Relaxed crystal structures

AgCuZnGeTe4 (I-4), relaxed in r2SCAN:
{"group": "I-4", "cell": {"a": 6.134, "c": 12.271}, "sites": [["Ag", "2a", 0, 0, 0], ["Cu", "2b", 0, 0, 0.5], ["Zn", "2c", 0, 0.5, 0.25], ["Ge", "2d", 0, 0.5, 0.75], ["Te", "8g", 0.234, 0.2395, 0.6239]]}

AgCuZnGeTe4 (I-4), relaxed in r2SCAN:
{"group": "I-4", "cell": {"a": 6.205, "c": 11.971}, "sites": [["Ag", "2a", 0, 0, 0], ["Ge", "2b", 0, 0, 0.5], ["Cu", "2c", 0, 0.5, 0.25], ["Zn", "2d", 0, 0.5, 0.75], ["Te", "8g", 0.2544, 0.2657, 0.1317]]}
